Relaxed crystal structures

Si2As2H (Pbam), relaxed in r2SCAN:
{"group": "Pbam", "cell": {"a": 11.773, "b": 9.869, "c": 3.679}, "sites": [["Si", "4g", 0.0309, 0.8862, 0], ["Si", "4h", 0.2779, 0.7576, 0.5], ["As", "4g", 0.235, 0.9001, 0], ["As", "4h", 0.4789, 0.7534, 0.5], ["H", "4h", 0.7196, 0.875, 0.5]]}

OsSi4As4 (P1), relaxed in r2SCAN:
{"group": "P1", "cell": {"a": 5.151, "b": 5.87, "c": 6.581, "alpha": 79.46, "beta": 64.99, "gamma": 70.54}, "sites": [["Os", "1a", 0, 0, 0], ["Si", "1a", 0.3241, 0.6395, 0.4368], ["Si", "1a", 0.4477, 0.0165, 0.7005], ["Si", "1a", 0.0918, 0.2058, 0.2245], ["Si", "1a", 0.7603, 0.3838, 0.8889], ["As", "1a", 0.6642, 0.3422, 0.5692], ["As", "1a", 0.5112, 0.9722, 0.3236], ["As", "1a", 0.8903, 0.7594, 0.7655], ["As", "1a", 0.2479, 0.5728, 0.1253]]}

OsSi4As3P (P1), relaxed in r2SCAN:
{"group": "P1", "cell": {"a": 5.11, "b": 5.831, "c": 6.516, "alpha": 79.34, "beta": 64.97, "gamma": 70.45}, "sites": [["Os", "1a", 0, 0, 0], ["Si", "1a", 0.338, 0.6295, 0.439], ["Si", "1a", 0.4518, 0.0221, 0.6992], ["Si", "1a", 0.0816, 0.2072, 0.2325], ["Si", "1a", 0.7571, 0.3813, 0.8799], ["P", "1a", 0.6643, 0.3368, 0.5687], ["As", "1a", 0.512, 0.9714, 0.324], ["As", "1a", 0.8948, 0.756, 0.7631], ["As", "1a", 0.2471, 0.5715, 0.1276]]}
